Relaxed structures: R-3m CdCl2(0001) on R-3c NaNO3(0001)

7 cells of CdCl2(0001) on 4 of NaNO3(0001), with [1-540] along [1-210]; the film is strained by −0.9% and −0.9% in the plane and +1.2% along its normal. The learned potential PET-MAD placed the film on the substrate, for up to three pairs of terminations. DFT then relaxed up to 6 Å on each side of the interface, with the rest of the substrate held and the rest of the film rigid, and the same atoms of each slab alone.

The interface (28 Cd, 56 Cl, 28 N, 28 Na and 84 O atoms), relaxed in r2SCAN+rVV10:
224
Lattice="-10.0689 0 0 5.0344 -8.7199 0 0 0 56" pbc="T T F"
O -1.306 -7.105 7.038
O -3.823 -2.745 7.038
O -2.838 -8.644 7.075
N -2.511 -7.435 7.105
O -5.356 -4.284 7.075
N -5.028 -3.075 7.105
O -3.401 -6.561 7.231
O -5.918 -2.201 7.231
Na -2.733 -4.518 8.117
Na -5.25 -0.158 8.117
Na -4.811 -8.519 8.318
Na -7.328 -4.159 8.318
O 0.628 -4.703 9.266
O -1.889 -0.343 9.266
O 0.612 -6.869 9.426
N 0.002 -5.78 9.438
O -1.905 -2.509 9.426
N -2.515 -1.42 9.438
O -6.295 -5.821 9.599
O -1.23 -5.746 9.623
O -8.812 -1.461 9.599
O -3.748 -1.386 9.623
N -5.052 -5.797 9.76
O -4.44 -4.712 9.79
N -7.57 -1.437 9.76
O -6.958 -0.352 9.79
O -4.43 -6.872 9.89
O -6.947 -2.512 9.89
Na 2.481 -7.324 10.883
Na -0.036 -2.964 10.883
Na -2.459 -7.198 11.064
Na -4.976 -2.838 11.064
O 1.869 -5.455 12.24
O -0.648 -1.095 12.24
O -3.814 -8.716 12.342
O -0.574 -7.616 12.346
O -6.332 -4.356 12.342
O -1.237 -4.371 12.325
N 2.487 -4.367 12.313
O -3.091 -3.256 12.346
O -3.755 -0.011 12.325
N -0.03 -0.007 12.313
N 0.03 -8.708 12.369
O 4.365 -7.654 12.357
O -3.128 -5.417 12.419
N -2.487 -4.348 12.369
O 1.848 -3.294 12.357
O -5.645 -1.057 12.419
Na -5.034 -5.813 13.712
Na 0 -5.813 13.712
Na -7.552 -1.453 13.712
Na -2.517 -1.453 13.712
O -1.888 -8.356 15.042
O 3.146 -8.356 15.042
O -3.775 -7.267 15.042
N -2.517 -7.267 15.042
O 1.259 -7.267 15.042
N 2.517 -7.267 15.042
O -1.888 -6.177 15.042
O 3.146 -6.177 15.042
O -4.405 -3.996 15.042
O 0.629 -3.996 15.042
O -6.293 -2.907 15.042
N -5.035 -2.907 15.042
O -1.258 -2.907 15.042
N 0 -2.907 15.042
O -4.405 -1.817 15.042
O 0.629 -1.817 15.042
Na -2.517 -4.36 16.372
Na 2.517 -4.36 16.372
Na -5.035 0 16.372
Na 0 0 16.372
O -5.664 -6.903 17.702
O -0.629 -6.903 17.702
N -5.034 -5.813 17.702
O -3.776 -5.813 17.702
N 0 -5.813 17.702
O 1.258 -5.813 17.702
O -5.664 -4.724 17.702
O -0.629 -4.724 17.702
O -8.181 -2.543 17.702
O -3.146 -2.543 17.702
N -7.552 -1.453 17.702
O -6.293 -1.453 17.702
N -2.517 -1.453 17.702
O -1.259 -1.453 17.702
O -8.181 -0.364 17.702
O -3.146 -0.364 17.702
Na -2.517 -7.267 19.031
Na 2.517 -7.267 19.031
Na -5.035 -2.907 19.031
Na 0 -2.907 19.031
O -4.425 -7.658 20.314
N 2.478 -4.361 20.34
O -6.982 -3.273 20.267
O -4.327 -1.054 20.334
N 0.056 -8.71 20.419
O -1.833 -5.435 20.383
O 3.113 -5.439 20.359
O -3.724 -4.369 20.377
N -2.473 -4.359 20.428
O 1.228 -4.372 20.396
O 0.592 -1.104 20.392
O -6.229 -0.008 20.39
O -1.274 -0.009 20.382
N -0.023 -0.016 20.362
O 0.666 -7.62 20.536
O -1.855 -3.273 20.526
Na -5.09 -5.875 21.647
Na -7.601 -1.513 21.682
Na 0.034 -5.752 21.883
Na -2.463 -1.392 21.871
O -3.125 -6.183 22.846
O -5.687 -3.932 22.786
O -5.555 -1.774 22.753
N -5.008 -2.89 22.876
O -3.156 -8.345 22.955
O 3.759 -7.404 23.041
N -2.522 -7.269 22.985
O 1.247 -3.016 23.085
O -3.773 -2.948 23.088
O -1.281 -7.268 23.16
N 2.53 -7.326 23.264
O 1.955 -6.214 23.288
N 0.017 -2.95 23.299
O -0.561 -1.841 23.325
O 1.871 -8.379 23.463
O -0.634 -4.013 23.485
Na -2.74 -4.535 24.439
Na -5.282 -0.206 24.435
Na -7.267 -4.298 24.556
Na -4.81 -8.563 24.705
O -6.648 -2.166 25.311
O -4.92 -4.514 25.433
O -3.969 -6.463 25.538
N -5.011 -5.76 25.537
O -6.137 -6.299 25.634
N -7.585 -1.365 25.557
O -8.759 -1.773 25.692
O -7.325 -0.142 25.663
Cl -4.836 -8.476 28.363
Cl -1.214 -7.227 28.399
Cl 2.34 -5.962 28.425
Cl -0.528 -3.5 28.38
Cl -3.394 -1.016 28.381
Cl -4.112 -4.727 28.453
Cl -6.957 -2.275 28.46
Cd 3.086 -8.059 29.823
Cd -3.388 -6.825 29.831
Cd 0.925 -1.832 29.808
Cd 0.197 -5.569 29.883
Cd -6.27 -4.337 29.927
Cd -2.663 -3.083 29.891
Cd -5.543 -0.583 29.873
Cl 0.944 -7.658 31.305
Cl -5.547 -6.429 31.317
Cl -1.952 -5.175 31.327
Cl 1.619 -3.893 31.319
Cl -4.815 -2.654 31.33
Cl -1.217 -1.411 31.282
Cl -7.721 -0.165 31.288
Cl 3.091 -8.081 34.301
Cl -3.382 -6.835 34.301
Cl 0.214 -5.59 34.301
Cl -6.259 -4.344 34.301
Cl -2.663 -3.098 34.301
Cl 0.933 -1.853 34.301
Cl -5.539 -0.607 34.301
Cd 0.933 -7.666 35.757
Cd -5.539 -6.42 35.757
Cd -1.943 -5.174 35.757
Cd 1.653 -3.929 35.757
Cd -4.82 -2.683 35.757
Cd -1.224 -1.437 35.757
Cd -7.697 -0.192 35.757
Cl -4.82 -8.496 37.213
Cl -1.224 -7.251 37.213
Cl 2.372 -6.005 37.213
Cl -4.101 -4.759 37.213
Cl -0.505 -3.514 37.213
Cl -6.978 -2.268 37.213
Cl -3.382 -1.022 37.213
Cl 0.933 -7.666 40.16
Cl -5.539 -6.42 40.16
Cl -1.943 -5.174 40.16
Cl 1.653 -3.929 40.16
Cl -4.82 -2.683 40.16
Cl -1.224 -1.437 40.16
Cl -7.697 -0.192 40.16
Cd -4.82 -8.496 41.617
Cd -1.224 -7.251 41.617
Cd 2.372 -6.005 41.617
Cd -4.101 -4.759 41.617
Cd -0.505 -3.514 41.617
Cd -6.978 -2.268 41.617
Cd -3.382 -1.022 41.617
Cl 3.091 -8.081 43.073
Cl -3.382 -6.835 43.073
Cl 0.214 -5.59 43.073
Cl -6.259 -4.344 43.073
Cl -2.663 -3.098 43.073
Cl 0.933 -1.853 43.073
Cl -5.539 -0.607 43.073
Cl -4.818 -8.498 46.022
Cl -1.222 -7.252 46.022
Cl 2.374 -6.006 46.022
Cl -4.099 -4.76 46.022
Cl -0.503 -3.515 46.022
Cl -6.976 -2.269 46.022
Cl -3.38 -1.023 46.022
Cd 3.093 -8.085 47.474
Cd -3.38 -6.839 47.474
Cd 0.216 -5.593 47.474
Cd -6.257 -4.348 47.474
Cd -2.661 -3.102 47.474
Cd 0.935 -1.856 47.474
Cd -5.537 -0.611 47.474
Cl 0.935 -7.671 48.934
Cl -5.537 -6.425 48.934
Cl -1.941 -5.18 48.934
Cl 1.655 -3.934 48.934
Cl -4.818 -2.688 48.934
Cl -1.222 -1.443 48.934
Cl -7.695 -0.197 48.934

The strained slab of R-3m CdCl2(0001) alone (28 Cd and 56 Cl atoms), relaxed in r2SCAN+rVV10:
84
Lattice="-10.0689 0 0 5.0344 -8.7199 0 0 0 33.6" pbc="T T F"
Cl -4.809 -8.512 6.542
Cl -1.212 -7.267 6.54
Cl 2.383 -6.022 6.542
Cl -4.09 -4.776 6.543
Cl -0.495 -3.532 6.542
Cl -6.967 -2.284 6.543
Cl -3.37 -1.039 6.543
Cd 3.104 -8.097 8.003
Cd -3.368 -6.851 8.001
Cd 0.227 -5.606 8.002
Cd -6.246 -4.36 8.005
Cd -2.65 -3.114 8.004
Cd 0.945 -1.869 8.002
Cd -5.527 -0.622 8.003
Cl 0.947 -7.68 9.457
Cl -5.524 -6.435 9.457
Cl -1.929 -5.189 9.455
Cl 1.666 -3.945 9.457
Cl -4.806 -2.698 9.457
Cl -1.211 -1.453 9.457
Cl -7.683 -0.207 9.455
Cl 3.106 -8.094 12.427
Cl -3.367 -6.848 12.427
Cl 0.229 -5.603 12.427
Cl -6.244 -4.357 12.427
Cl -2.648 -3.111 12.427
Cl 0.948 -1.866 12.427
Cl -5.525 -0.62 12.427
Cd 0.948 -7.679 13.883
Cd -5.525 -6.433 13.883
Cd -1.929 -5.188 13.883
Cd 1.667 -3.942 13.883
Cd -4.806 -2.696 13.883
Cd -1.209 -1.45 13.883
Cd -7.682 -0.205 13.883
Cl -4.805 -8.509 15.339
Cl -1.209 -7.264 15.339
Cl 2.387 -6.018 15.339
Cl -4.086 -4.772 15.339
Cl -0.49 -3.527 15.339
Cl -6.963 -2.281 15.339
Cl -3.367 -1.035 15.339
Cl 0.948 -7.679 18.286
Cl -5.525 -6.433 18.286
Cl -1.929 -5.188 18.286
Cl 1.667 -3.942 18.286
Cl -4.806 -2.696 18.286
Cl -1.209 -1.45 18.286
Cl -7.682 -0.205 18.286
Cd -4.805 -8.509 19.742
Cd -1.209 -7.264 19.742
Cd 2.387 -6.018 19.742
Cd -4.086 -4.772 19.742
Cd -0.49 -3.527 19.742
Cd -6.963 -2.281 19.742
Cd -3.367 -1.035 19.742
Cl 3.106 -8.094 21.198
Cl -3.367 -6.848 21.198
Cl 0.229 -5.603 21.198
Cl -6.244 -4.357 21.198
Cl -2.648 -3.111 21.198
Cl 0.948 -1.866 21.198
Cl -5.525 -0.62 21.198
Cl -4.803 -8.511 24.147
Cl -1.208 -7.265 24.147
Cl 2.389 -6.019 24.147
Cl -4.084 -4.773 24.147
Cl -0.488 -3.528 24.147
Cl -6.961 -2.282 24.147
Cl -3.365 -1.036 24.147
Cd 3.108 -8.098 25.6
Cd -3.365 -6.852 25.6
Cd 0.231 -5.606 25.6
Cd -6.242 -4.361 25.6
Cd -2.646 -3.115 25.6
Cd 0.95 -1.869 25.6
Cd -5.523 -0.624 25.6
Cl 0.95 -7.684 27.059
Cl -5.523 -6.439 27.059
Cl -1.927 -5.193 27.059
Cl 1.669 -3.947 27.059
Cl -4.803 -2.701 27.059
Cl -1.208 -1.456 27.059
Cl -7.68 -0.21 27.059
